Relaxed structures from a DFT study of one NO molecule in amorphous SiO2

They can include metastable forms, forms that only their symmetry keeps from distorting, and reference structures, such as a clean host or a free molecule. Many lattices were held, and may come from another functional. Learned potentials proposed many of the starting structures, and made any amorphous part.

A cell of the film with one added NO (1 N, 73 O and 36 Si atoms, net moment 1 μB), relaxed in r2SCAN+rVV10:
110
Lattice="11.3752 -0.1831 0.0838 -0.1831 11.777 0.3769 0.0838 0.3769 11.9592" pbc="T T T"
O 2.368 0.155 0.306
Si 6.463 1.903 0.257
Si 2.893 10.484 0.518
Si 1.741 1.612 0.651
O 10.879 10.865 0.658
O 5.159 1.649 1.185
O 7.572 2.617 1.169
O 0.269 1.728 1.313
Si 3.936 5.626 1.337
O 4.505 4.149 1.611
O 2.701 2.3 1.754
Si 9.684 5.658 1.815
O 5.098 6.596 1.881
O 3.511 9.981 1.903
O 9.168 9.643 2.007
Si 4.237 2.638 2.085
O 11.26 5.44 2.132
O 2.52 5.888 2.056
Si 10.61 10.34 2.176
O 6.924 8.368 2.4
O 8.801 4.476 2.477
O 9.234 7.043 2.467
Si 8.211 2.981 2.594
O 0.336 9.46 2.608
Si 10.858 1.334 2.788
O 9.372 1.902 2.8
Si 8.492 8.418 2.776
Si 1.195 5.881 2.971
Si 5.752 7.457 3.049
O 10.582 11.502 3.304
Si 3.803 9.731 3.447
O 4.563 2.53 3.671
O 4.615 8.369 3.713
O 7.153 2.833 3.811
O 1.087 7.271 3.79
O 0.263 2.272 3.89
Si 0.963 8.867 3.984
O 4.722 10.956 3.958
N 2.374 0.408 4.137
O 1.327 4.679 4.054
O 6.388 6.555 4.231
O 2.411 9.551 4.247
O 8.727 8.708 4.337
Si 5.84 2.399 4.671
Si 0.352 3.614 4.771
O 1.52 0.328 4.922
O 10.244 4.069 4.999
O 7.115 10.6 5.173
O 5.876 0.896 5.265
O 0.059 9.238 5.253
Si 5.589 11.106 5.315
O 8.643 6.135 5.484
Si 8.042 9.373 5.628
Si 7.118 6.678 5.671
O 5.744 3.322 5.999
Si 9.394 4.853 6.12
O 0.914 3.232 6.233
O 7.134 8.184 6.267
O 4.895 10.128 6.402
O 9.227 9.844 6.605
O 8.245 3.873 6.704
O 6.366 5.742 6.745
Si 10.762 9.348 6.77
Si 6.674 4.17 7.015
O 10.415 5.345 7.267
O 2.724 11.095 7.326
O 2.91 8.457 7.401
Si 3.741 9.866 7.485
O 0.144 10.707 7.466
Si 0.577 2.546 7.639
O 10.773 7.983 7.619
O 10.386 1.857 7.84
O 1.486 1.241 7.866
O 1.297 6.45 8.109
Si 11.056 6.506 8.189
Si 1.397 11.419 8.184
O 6.442 3.903 8.579
Si 2.478 7.441 8.611
O 0.835 3.572 8.869
O 4.38 9.885 8.944
O 3.821 6.724 9.159
Si 9.902 1.229 9.257
O 8.319 0.928 9.381
O 10.314 6.454 9.627
O 1.615 10.803 9.666
O 1.792 8.204 9.871
O 10.508 11.621 9.945
Si 6.821 4.475 10.049
O 8.431 4.697 10.245
O 6.443 10.689 10.218
O 6.073 5.896 10.298
Si 0.341 3.362 10.407
Si 5.044 9.92 10.388
O 10.424 2.185 10.46
Si 4.757 6.821 10.489
Si 1.219 9.52 10.572
Si 9.786 5.447 10.776
O 5.193 8.359 10.828
O 10.978 9.28 10.888
Si 7.491 11.695 10.881
O 6.246 3.327 11.029
O 11.079 4.516 11.11
O 1.626 2.826 11.234
Si 10.251 10.69 11.252
O 4.181 10.841 11.4
O 8.653 10.714 11.45
O 7.031 0.841 11.661
O 3.863 6.262 11.717
O 1.917 9.73 12.009
O 9.47 6.163 12.186

A cell of the film with one added NO (1 N, 73 O and 36 Si atoms, net moment 1 μB), relaxed in r2SCAN+rVV10:
110
Lattice="11.3752 -0.1831 0.0838 -0.1831 11.777 0.3769 0.0838 0.3769 11.9592" pbc="T T T"
O 2.507 0.171 0.228
Si 6.626 1.848 0.279
Si 2.999 10.484 0.446
Si 1.907 1.6 0.701
O 10.892 10.813 0.67
O 5.34 1.661 1.242
O 7.825 2.415 1.18
Si 3.964 5.621 1.286
O 0.463 1.638 1.409
O 4.557 4.148 1.547
Si 9.686 5.69 1.743
O 2.876 2.2 1.841
O 3.546 9.939 1.846
O 5.065 6.62 1.895
O 2.511 5.821 1.953
O 9.075 9.724 2.042
Si 4.391 2.651 2.106
O 11.248 5.505 2.131
Si 10.574 10.308 2.183
O 9.148 7.08 2.308
O 8.809 4.494 2.389
O 6.853 8.409 2.484
Si 8.393 2.947 2.584
O 0.223 9.332 2.57
Si 8.444 8.434 2.752
Si 11.061 1.272 2.89
O 9.669 2.037 2.869
Si 1.224 5.856 2.926
Si 5.684 7.466 3.092
O 10.645 11.448 3.337
Si 3.754 9.741 3.413
O 4.742 2.611 3.687
O 4.522 8.362 3.746
O 7.341 2.759 3.804
O 1.204 7.242 3.765
Si 0.945 8.829 3.936
O 4.68 10.957 3.932
O 1.348 4.618 3.971
O 0.501 2.094 4.053
O 2.324 9.654 4.15
O 6.3 6.525 4.253
O 8.781 8.597 4.316
Si 6.016 2.353 4.661
Si 0.474 3.54 4.796
O 10.328 3.933 5.005
O 7.125 10.467 5.061
O 5.963 0.827 5.181
O 0.045 9.142 5.222
Si 5.625 11.045 5.242
O 8.621 5.98 5.313
N 9.415 0.762 5.572
Si 7.136 6.579 5.635
Si 8.068 9.274 5.585
O 5.964 3.212 6.029
Si 9.486 4.827 6.055
O 8.551 1.074 6.287
O 1.045 3.339 6.293
O 7.205 8.075 6.258
O 4.972 10.084 6.365
O 9.23 9.788 6.572
Si 10.797 9.384 6.723
O 8.416 3.882 6.818
O 6.449 5.654 6.76
Si 6.821 4.102 7.064
O 10.518 5.519 7.078
O 2.733 11.058 7.115
O 0.133 10.863 7.268
O 2.997 8.44 7.376
Si 3.78 9.872 7.415
Si 0.753 2.59 7.679
O 10.936 8.115 7.705
O 1.631 1.247 7.788
O 10.558 1.951 7.94
Si 1.445 11.428 8.018
O 1.382 6.445 8.055
Si 11.154 6.57 8.121
O 6.537 3.827 8.618
Si 2.573 7.412 8.575
O 1.074 3.556 8.94
O 4.381 9.997 8.889
O 3.92 6.683 9.102
Si 10.063 1.28 9.329
O 8.474 0.99 9.431
O 10.38 6.428 9.531
O 1.65 10.718 9.456
O 1.897 8.156 9.855
O 10.631 11.643 9.969
Si 6.938 4.446 10.064
O 6.534 10.73 10.083
O 8.553 4.659 10.206
O 6.177 5.869 10.275
Si 5.141 9.946 10.288
Si 4.866 6.816 10.424
O 10.623 2.196 10.546
Si 0.52 3.399 10.464
Si 1.293 9.505 10.464
Si 9.895 5.445 10.714
O 5.312 8.37 10.674
O 11.06 9.265 10.827
Si 7.586 11.685 10.825
O 6.412 3.335 11.108
O 11.219 4.572 11.076
Si 10.327 10.66 11.227
O 1.78 2.923 11.359
O 8.72 10.655 11.368
O 4.322 10.823 11.373
O 7.084 0.778 11.623
O 3.965 6.303 11.667
O 1.992 9.793 11.885
O 9.544 6.176 12.104

A cell of the film with one added NO (1 N, 73 O and 36 Si atoms, net moment 1 μB), relaxed in r2SCAN+rVV10:
110
Lattice="11.7281 0.0129 -0.0083 0.0129 11.4017 0.174 -0.0083 0.174 11.5722" pbc="T T T"
Si 3.387 1.835 0.238
Si 11.456 8.786 0.229
O 2.451 0.528 0.277
Si 2.344 10.316 0.259
O 3.631 5.283 0.413
Si 5.236 5.386 0.522
O 0.777 9.966 0.51
O 8.777 6.445 0.848
O 7.827 11.152 0.946
O 11.359 3.285 1.032
O 3.205 9.475 1.358
O 10.85 8.038 1.544
O 5.84 9.437 1.552
O 3.829 2.456 1.677
Si 9.354 7.497 1.938
Si 7.324 9.974 1.936
O 8.35 8.747 2.046
O 5.473 5.64 2.107
Si 4.46 9.848 2.308
Si 0.064 3.676 2.538
O 4.371 11.432 2.492
Si 4.498 1.524 2.825
O 1.598 3.264 2.785
O 11.641 5.279 2.895
O 6.081 1.777 3.058
O 8.702 1.375 3.335
O 9.474 6.691 3.34
O 7.167 10.675 3.39
O 10.81 2.861 3.486
Si 4.914 5.557 3.638
O 1.198 11.185 3.556
Si 7.234 0.805 3.691
O 3.828 4.376 3.797
O 4.437 9.299 3.814
Si 2.696 3.24 3.979
Si 10.803 6.062 4.041
O 3.549 1.847 4.101
Si 9.414 2.565 4.182
O 8.318 3.77 4.191
O 4.151 6.842 4.244
O 6.251 5.406 4.528
N 0.874 11.252 4.674
O 11.5 7.319 4.812
Si 4.099 8.264 4.994
O 10.489 4.993 5.234
O 7.028 0.803 5.285
O 1.815 3.369 5.324
Si 7.301 4.456 5.261
O 2.625 8.639 5.563
O 9.735 2.115 5.694
O 6.425 3.304 5.984
O 9.598 8.839 5.983
Si 10.916 7.916 6.216
O 5.105 8.346 6.269
O 8.167 5.272 6.368
Si 6.665 1.797 6.5
Si 9.761 5.283 6.673
Si 2.063 3.697 6.872
O 2.256 5.308 6.944
O 9.347 11.152 6.906
Si 9.371 1.307 7.045
O 0.396 8.672 6.967
Si 2.003 8.82 7.047
O 10.324 6.715 7.139
O 7.189 9.575 7.144
Si 8.806 9.667 7.131
O 5.323 1.239 7.153
O 3.39 2.987 7.403
O 7.903 1.787 7.547
Si 5.802 8.871 7.636
O 2.377 10.23 7.745
O 0.843 3.234 7.809
O 10.11 4.203 7.806
O 2.699 7.675 7.994
O 10.497 1.639 8.145
Si 4.369 2.011 8.197
Si 2.231 6.167 8.305
Si 11.111 3.106 8.447
O 4.863 9.908 8.478
O 9.298 9.147 8.59
O 6.134 7.641 8.661
O 0.707 6.243 8.84
O 3.55 0.804 8.899
Si 3.448 10.591 8.92
O 5.313 2.941 9.15
O 3.079 5.386 9.447
O 11.184 3.272 10.043
O 7.886 6.117 9.993
O 8.478 11.209 10.049
Si 6.815 7.343 10.106
Si 8.867 9.628 10.067
Si 0.259 6.415 10.376
O 2.888 10.078 10.356
O 10.426 6.174 10.453
O 7.608 8.71 10.565
O 7.314 2.04 10.715
Si 5.878 2.75 10.664
Si 2.619 4.822 10.912
O 0.558 7.909 10.896
O 2.681 3.2 10.953
O 10.134 9.496 11.04
Si 8.321 0.85 11.119
Si 9.022 5.744 11.084
O 4.851 1.632 11.245
O 1.137 5.367 11.247
O 5.759 6.838 11.234
Si 10.332 3.1 11.41
O 9.099 4.169 11.425
O 9.712 1.602 11.509
O 5.868 4.169 11.481

A cell of the film with one added NO (1 N, 73 O and 36 Si atoms, net moment 1 μB), relaxed in r2SCAN+rVV10:
110
Lattice="11.7281 0.0129 -0.0083 0.0129 11.4017 0.174 -0.0083 0.174 11.5722" pbc="T T T"
Si 3.39 1.829 0.226
Si 11.46 8.781 0.212
Si 2.349 10.309 0.246
O 2.456 0.521 0.264
O 3.635 5.278 0.401
Si 5.24 5.381 0.508
O 0.784 9.957 0.497
O 8.779 6.434 0.835
O 7.833 11.146 0.93
O 11.36 3.277 1.017
O 3.21 9.468 1.346
O 10.854 8.027 1.524
O 5.845 9.433 1.534
O 3.835 2.447 1.665
Si 9.358 7.488 1.921
Si 7.33 9.968 1.919
O 8.354 8.74 2.027
O 5.478 5.639 2.092
Si 4.466 9.841 2.294
Si 0.068 3.668 2.522
O 4.374 11.424 2.482
Si 4.501 1.515 2.814
O 1.604 3.262 2.766
O 11.641 5.27 2.878
O 6.085 1.769 3.046
O 8.706 1.369 3.321
O 9.478 6.686 3.325
O 7.173 10.667 3.375
O 10.819 2.849 3.474
Si 4.919 5.552 3.624
Si 7.239 0.797 3.676
O 3.836 4.369 3.778
O 4.448 9.284 3.797
Si 2.702 3.236 3.961
Si 10.806 6.055 4.025
O 3.553 1.843 4.088
Si 9.419 2.56 4.166
O 8.326 3.766 4.173
O 4.152 6.832 4.237
N 0.806 11.443 4.365
O 6.258 5.401 4.512
O 11.506 7.309 4.797
Si 4.104 8.257 4.981
Si 7.308 4.45 5.244
O 10.494 4.985 5.219
O 0.721 0.319 5.321
O 7.035 0.794 5.271
O 1.82 3.372 5.304
O 2.63 8.638 5.55
O 9.74 2.109 5.679
O 6.433 3.296 5.965
O 9.604 8.831 5.968
Si 10.921 7.908 6.2
O 5.108 8.341 6.257
O 8.173 5.264 6.353
Si 6.671 1.789 6.484
Si 9.768 5.276 6.658
Si 2.069 3.69 6.853
O 2.262 5.301 6.931
O 0.402 8.668 6.947
O 9.351 11.145 6.891
Si 9.376 1.3 7.03
Si 2.01 8.81 7.035
O 5.329 1.233 7.138
O 10.331 6.708 7.124
O 7.195 9.567 7.13
Si 8.811 9.66 7.115
O 3.397 2.98 7.383
O 7.909 1.784 7.531
Si 5.808 8.865 7.622
O 2.382 10.22 7.736
O 0.849 3.223 7.79
O 10.117 4.195 7.79
O 2.704 7.664 7.981
O 10.503 1.631 8.13
Si 4.374 2.005 8.18
Si 2.235 6.157 8.293
Si 11.118 3.097 8.431
O 4.869 9.903 8.464
O 6.139 7.634 8.647
O 9.305 9.14 8.575
O 0.71 6.233 8.826
O 3.554 0.799 8.883
Si 3.454 10.585 8.907
O 5.315 2.936 9.135
O 3.083 5.377 9.436
O 11.193 3.265 10.027
O 7.89 6.109 9.977
O 8.478 11.202 10.031
Si 6.82 7.337 10.091
Si 8.871 9.622 10.052
O 2.896 10.073 10.344
O 10.429 6.17 10.439
Si 0.262 6.41 10.361
O 7.614 8.702 10.549
Si 5.881 2.745 10.649
O 7.316 2.034 10.699
O 2.682 3.195 10.944
Si 2.622 4.816 10.902
O 0.56 7.907 10.874
O 10.139 9.496 11.025
Si 8.325 0.844 11.101
Si 9.025 5.737 11.068
O 4.853 1.627 11.229
O 1.141 5.365 11.236
O 5.763 6.833 11.218
Si 10.337 3.092 11.392
O 9.103 4.161 11.405
O 9.716 1.595 11.487
O 5.871 4.164 11.467

A cell of the film with one added NO (1 N, 73 O and 36 Si atoms, net moment 1 μB), relaxed in r2SCAN+rVV10:
110
Lattice="11.7281 0.0129 -0.0083 0.0129 11.4017 0.174 -0.0083 0.174 11.5722" pbc="T T T"
Si 3.391 1.833 0.234
Si 11.462 8.781 0.219
O 2.457 0.523 0.275
Si 2.353 10.31 0.255
O 3.635 5.283 0.404
Si 5.24 5.384 0.518
O 0.789 9.953 0.514
O 8.777 6.437 0.84
O 7.842 11.15 0.944
O 11.364 3.284 1.028
O 3.218 9.47 1.353
O 10.86 8.016 1.526
O 5.855 9.435 1.544
O 3.837 2.449 1.673
Si 9.36 7.487 1.927
Si 7.339 9.97 1.932
O 8.361 8.74 2.035
O 5.472 5.638 2.104
Si 4.475 9.841 2.302
Si 0.071 3.672 2.533
O 4.384 11.425 2.486
Si 4.505 1.516 2.821
O 1.606 3.26 2.779
O 11.65 5.274 2.891
O 6.088 1.771 3.056
O 8.707 1.377 3.331
O 9.48 6.683 3.33
O 10.864 10.538 3.253
O 7.181 10.669 3.387
O 10.82 2.855 3.483
Si 4.917 5.552 3.636
Si 7.242 0.8 3.687
O 3.836 4.367 3.796
O 4.456 9.283 3.803
N 0.089 10.855 3.844
Si 2.703 3.23 3.974
Si 10.809 6.06 4.033
O 3.555 1.838 4.094
Si 9.421 2.566 4.177
O 8.329 3.773 4.184
O 4.151 6.832 4.249
O 6.258 5.404 4.521
O 11.502 7.322 4.8
Si 4.106 8.26 4.989
O 10.499 4.993 5.229
O 7.038 0.799 5.282
O 1.821 3.356 5.319
Si 7.31 4.456 5.255
O 2.631 8.639 5.553
O 9.744 2.112 5.689
O 6.437 3.301 5.977
O 9.599 8.836 5.978
Si 10.919 7.918 6.207
O 5.109 8.346 6.266
O 8.177 5.272 6.362
Si 6.673 1.794 6.495
Si 9.771 5.283 6.667
Si 2.071 3.692 6.864
O 2.262 5.304 6.933
O 9.354 11.15 6.902
Si 9.378 1.305 7.04
O 0.401 8.68 6.95
Si 2.009 8.82 7.037
O 5.331 1.238 7.148
O 10.334 6.716 7.132
O 7.194 9.575 7.142
Si 8.811 9.666 7.127
O 3.4 2.987 7.398
O 7.911 1.786 7.542
Si 5.807 8.871 7.632
O 2.382 10.227 7.741
O 0.852 3.23 7.804
O 10.119 4.203 7.8
O 2.7 7.671 7.983
O 10.505 1.639 8.14
Si 4.378 2.01 8.192
Si 2.235 6.162 8.294
Si 11.12 3.105 8.441
O 4.869 9.908 8.474
O 9.305 9.146 8.586
O 6.138 7.64 8.657
O 0.71 6.235 8.829
O 3.555 0.803 8.892
Si 3.454 10.59 8.914
O 5.321 2.939 9.146
O 3.082 5.382 9.438
O 11.195 3.271 10.037
O 7.89 6.112 9.983
O 8.48 11.207 10.044
Si 6.821 7.341 10.1
Si 8.873 9.627 10.063
O 10.429 6.173 10.444
Si 0.263 6.414 10.363
O 2.894 10.077 10.351
O 7.616 8.705 10.559
O 7.319 2.037 10.715
Si 5.884 2.748 10.661
Si 2.623 4.821 10.905
O 0.561 7.912 10.874
O 2.684 3.199 10.951
O 10.14 9.5 11.038
Si 8.33 0.848 11.115
Si 9.025 5.74 11.074
O 4.854 1.629 11.237
O 1.141 5.37 11.239
O 5.766 6.836 11.23
Si 10.34 3.098 11.403
O 9.105 4.165 11.414
O 9.722 1.6 11.5
O 5.872 4.166 11.479

A cell of the film with one added NO (1 N, 73 O and 36 Si atoms, net moment 1 μB), relaxed in r2SCAN+rVV10:
110
Lattice="11.7281 0.0129 -0.0083 0.0129 11.4017 0.174 -0.0083 0.174 11.5722" pbc="T T T"
Si 3.397 1.831 0.233
Si 11.463 8.783 0.227
O 2.46 0.524 0.273
Si 2.354 10.311 0.255
O 3.643 5.279 0.407
Si 5.248 5.382 0.52
O 0.789 9.957 0.515
O 8.791 6.43 0.842
O 7.849 11.146 0.946
O 11.372 3.282 1.026
O 3.215 9.471 1.355
O 10.855 8.031 1.541
O 5.85 9.446 1.537
O 3.836 2.45 1.674
Si 9.357 7.486 1.932
Si 7.337 9.968 1.93
O 8.339 8.723 2.031
O 5.48 5.638 2.106
Si 4.473 9.844 2.302
Si 0.073 3.674 2.532
O 4.375 11.426 2.493
Si 4.505 1.518 2.823
O 1.607 3.262 2.783
O 11.65 5.277 2.888
O 6.088 1.77 3.054
N 10.682 10.567 3.182
O 8.708 1.377 3.332
O 9.479 6.683 3.335
O 7.182 10.667 3.386
O 10.815 2.86 3.478
Si 4.921 5.554 3.637
Si 7.242 0.798 3.686
O 3.839 4.37 3.794
O 4.463 9.283 3.802
O 11.617 10.913 3.786
Si 2.706 3.235 3.976
Si 10.811 6.059 4.034
O 3.557 1.843 4.097
Si 9.42 2.57 4.177
O 8.327 3.774 4.185
O 4.153 6.833 4.247
O 6.258 5.406 4.528
O 11.506 7.32 4.8
Si 4.111 8.261 4.989
O 10.502 4.99 5.229
O 7.037 0.798 5.281
O 1.826 3.36 5.322
Si 7.311 4.457 5.259
O 2.637 8.643 5.553
O 9.744 2.114 5.687
O 6.441 3.301 5.981
O 9.602 8.83 5.979
Si 10.925 7.915 6.207
O 5.114 8.343 6.266
O 8.181 5.273 6.364
Si 6.676 1.793 6.496
Si 9.775 5.281 6.668
Si 2.077 3.694 6.868
O 2.267 5.306 6.938
O 0.406 8.681 6.948
O 9.358 11.148 6.894
Si 9.382 1.303 7.037
Si 2.014 8.821 7.036
O 10.343 6.712 7.134
O 7.198 9.574 7.144
Si 8.815 9.664 7.125
O 5.334 1.238 7.15
O 3.404 2.988 7.404
O 7.915 1.781 7.542
Si 5.811 8.868 7.633
O 2.385 10.23 7.74
O 0.856 3.231 7.804
O 10.122 4.199 7.8
O 2.707 7.674 7.983
O 10.51 1.635 8.135
Si 4.382 2.009 8.196
Si 2.242 6.166 8.298
Si 11.123 3.102 8.441
O 4.871 9.904 8.475
O 9.311 9.148 8.585
O 6.143 7.637 8.658
O 0.719 6.244 8.835
O 3.561 0.801 8.896
Si 3.457 10.588 8.915
O 5.327 2.936 9.15
O 3.091 5.386 9.44
O 11.199 3.265 10.036
O 7.897 6.11 9.984
O 8.487 11.205 10.045
Si 6.827 7.338 10.101
Si 8.877 9.625 10.062
O 10.437 6.167 10.442
Si 0.27 6.412 10.37
O 2.894 10.075 10.351
O 7.621 8.703 10.558
O 7.327 2.034 10.718
Si 5.891 2.744 10.665
O 2.694 3.198 10.947
Si 2.632 4.819 10.905
O 0.564 7.906 10.893
O 10.145 9.495 11.036
Si 8.337 0.844 11.118
Si 9.033 5.735 11.074
O 4.862 1.626 11.243
O 1.149 5.365 11.24
O 5.773 6.833 11.231
Si 10.347 3.094 11.403
O 9.111 4.16 11.413
O 9.729 1.595 11.503
O 5.88 4.163 11.482

A cell of the film with one added NO (1 N, 73 O and 36 Si atoms, net moment 1 μB), relaxed in r2SCAN+rVV10:
110
Lattice="11.7281 0.0129 -0.0083 0.0129 11.4017 0.174 -0.0083 0.174 11.5722" pbc="T T T"
Si 3.4 1.83 0.223
Si 11.469 8.773 0.235
Si 2.35 10.318 0.239
O 2.456 0.528 0.266
O 3.654 5.272 0.359
Si 5.251 5.381 0.507
O 0.795 9.948 0.532
O 8.765 6.429 0.842
O 7.861 11.153 0.943
O 11.358 3.284 1.034
O 3.254 9.485 1.305
O 10.842 8.012 1.534
O 5.867 9.448 1.52
O 3.836 2.449 1.665
Si 9.346 7.479 1.931
Si 7.346 9.976 1.925
O 8.359 8.74 2.041
O 5.454 5.651 2.095
N 1.994 6.784 2.228
Si 4.489 9.846 2.282
Si 0.065 3.662 2.54
O 4.381 11.424 2.495
Si 4.504 1.519 2.817
O 1.607 3.277 2.775
O 1.791 7.765 2.823
O 11.611 5.26 2.903
O 6.087 1.773 3.055
O 8.708 1.363 3.342
O 9.452 6.674 3.336
O 7.173 10.669 3.381
O 10.83 2.833 3.494
Si 4.922 5.55 3.635
Si 7.238 0.797 3.689
O 3.844 4.363 3.799
O 4.462 9.255 3.77
Si 2.704 3.236 3.97
Si 10.773 6.044 4.048
O 3.548 1.839 4.086
Si 9.428 2.551 4.185
O 8.342 3.764 4.182
O 4.183 6.817 4.298
O 6.278 5.388 4.493
O 11.479 7.303 4.804
Si 4.118 8.266 4.987
Si 7.317 4.445 5.246
O 10.485 4.979 5.247
O 7.025 0.787 5.283
O 1.819 3.356 5.314
O 2.645 8.655 5.549
O 9.737 2.115 5.704
O 6.44 3.294 5.967
O 9.594 8.836 5.979
Si 10.911 7.911 6.21
O 5.121 8.379 6.262
O 8.166 5.265 6.366
Si 6.665 1.788 6.493
Si 9.757 5.28 6.684
Si 2.059 3.701 6.859
O 2.227 5.316 6.916
O 0.403 8.677 6.934
O 9.365 11.15 6.908
Si 2.011 8.826 7.026
O 5.314 1.25 7.142
Si 9.371 1.304 7.051
O 10.322 6.715 7.14
Si 8.816 9.668 7.133
O 7.199 9.594 7.16
O 3.393 3.012 7.404
O 7.897 1.772 7.546
Si 5.809 8.89 7.637
O 2.377 10.239 7.723
O 0.839 3.23 7.792
O 10.106 4.206 7.822
O 2.701 7.677 7.972
O 10.492 1.642 8.155
Si 4.368 2.026 8.191
Si 2.222 6.172 8.28
Si 11.114 3.106 8.448
O 4.862 9.923 8.475
O 9.319 9.141 8.586
O 6.14 7.656 8.659
O 0.704 6.26 8.829
O 3.542 0.818 8.887
Si 3.442 10.604 8.9
O 5.319 2.943 9.148
O 3.076 5.374 9.405
O 11.208 3.273 10.042
O 7.901 6.119 9.971
O 8.497 11.203 10.041
Si 6.831 7.346 10.096
Si 8.89 9.623 10.064
O 2.864 10.087 10.327
Si 0.271 6.413 10.371
O 10.436 6.182 10.461
O 7.632 8.706 10.561
O 7.328 2.031 10.703
Si 5.894 2.745 10.659
O 2.699 3.188 10.925
Si 2.631 4.809 10.874
O 0.579 7.901 10.904
O 10.16 9.497 11.034
Si 8.341 0.847 11.108
Si 9.027 5.741 11.072
O 4.866 1.623 11.238
O 1.148 5.344 11.216
O 5.782 6.835 11.226
Si 10.344 3.1 11.401
O 9.107 4.164 11.403
O 9.73 1.601 11.495
O 5.895 4.161 11.482

A cell of the film with one added NO (1 N, 73 O and 36 Si atoms, net moment 1 μB), relaxed in r2SCAN+rVV10:
110
Lattice="11.7281 0.0129 -0.0083 0.0129 11.4017 0.174 -0.0083 0.174 11.5722" pbc="T T T"
Si 3.397 1.834 0.226
Si 11.462 8.778 0.247
Si 2.34 10.324 0.243
O 2.452 0.534 0.27
O 3.656 5.268 0.372
Si 5.255 5.38 0.511
O 0.782 9.962 0.532
O 8.754 6.42 0.85
O 7.859 11.15 0.936
O 11.359 3.266 1.028
O 3.237 9.489 1.316
O 10.821 8.022 1.541
O 5.849 9.463 1.51
O 3.833 2.455 1.667
Si 9.328 7.479 1.935
Si 7.333 9.978 1.919
O 8.333 8.734 2.038
O 5.465 5.654 2.097
O 2.095 6.741 2.235
Si 4.478 9.855 2.287
Si 0.056 3.66 2.533
O 4.364 11.431 2.502
N 1.841 7.779 2.702
Si 4.497 1.527 2.822
O 1.603 3.294 2.775
O 11.579 5.256 2.879
O 6.08 1.776 3.059
O 8.703 1.361 3.339
O 9.437 6.682 3.345
O 7.162 10.672 3.375
O 10.83 2.823 3.491
Si 4.929 5.553 3.636
Si 7.232 0.798 3.688
O 3.841 4.375 3.792
O 4.47 9.263 3.775
Si 2.699 3.251 3.97
Si 10.765 6.043 4.036
O 3.541 1.853 4.09
Si 9.428 2.544 4.182
O 8.345 3.759 4.183
O 4.194 6.823 4.299
O 6.281 5.382 4.497
O 11.483 7.301 4.789
Si 4.122 8.27 4.988
Si 7.321 4.441 5.249
O 10.486 4.976 5.237
O 7.024 0.784 5.283
O 1.817 3.374 5.314
O 2.649 8.655 5.551
O 9.74 2.106 5.7
O 6.446 3.291 5.974
O 9.595 8.828 5.975
Si 10.917 7.908 6.198
O 5.122 8.384 6.266
O 8.173 5.264 6.365
Si 6.669 1.784 6.496
Si 9.765 5.277 6.677
Si 2.062 3.707 6.862
O 2.225 5.321 6.93
O 0.405 8.678 6.923
O 9.372 11.142 6.907
Si 9.377 1.296 7.049
Si 2.012 8.827 7.026
O 5.318 1.248 7.148
O 10.336 6.71 7.131
Si 8.819 9.661 7.131
O 7.202 9.594 7.164
O 3.398 3.014 7.397
O 7.904 1.763 7.546
Si 5.81 8.892 7.641
O 2.376 10.239 7.727
O 0.846 3.225 7.795
O 10.113 4.202 7.814
O 2.698 7.681 7.979
O 10.498 1.637 8.151
Si 4.368 2.027 8.191
Si 2.22 6.177 8.293
Si 11.118 3.102 8.444
O 4.862 9.923 8.482
O 9.322 9.132 8.584
O 6.141 7.655 8.66
O 0.704 6.268 8.849
O 3.541 0.82 8.886
Si 3.441 10.606 8.905
O 5.316 2.946 9.151
O 3.075 5.382 9.418
O 11.207 3.273 10.038
O 7.903 6.114 9.973
O 8.492 11.196 10.033
Si 6.833 7.342 10.096
Si 8.89 9.618 10.06
O 2.861 10.092 10.333
Si 0.272 6.415 10.392
O 10.437 6.185 10.478
O 7.634 8.7 10.562
O 7.324 2.027 10.698
Si 5.892 2.745 10.66
O 2.697 3.191 10.927
Si 2.632 4.811 10.885
O 0.584 7.899 10.934
O 10.16 9.497 11.03
Si 8.338 0.842 11.1
Si 9.025 5.737 11.078
O 4.863 1.625 11.241
O 1.15 5.347 11.235
O 5.781 6.832 11.225
Si 10.343 3.093 11.396
O 9.108 4.159 11.403
O 9.728 1.594 11.482
O 5.897 4.16 11.485
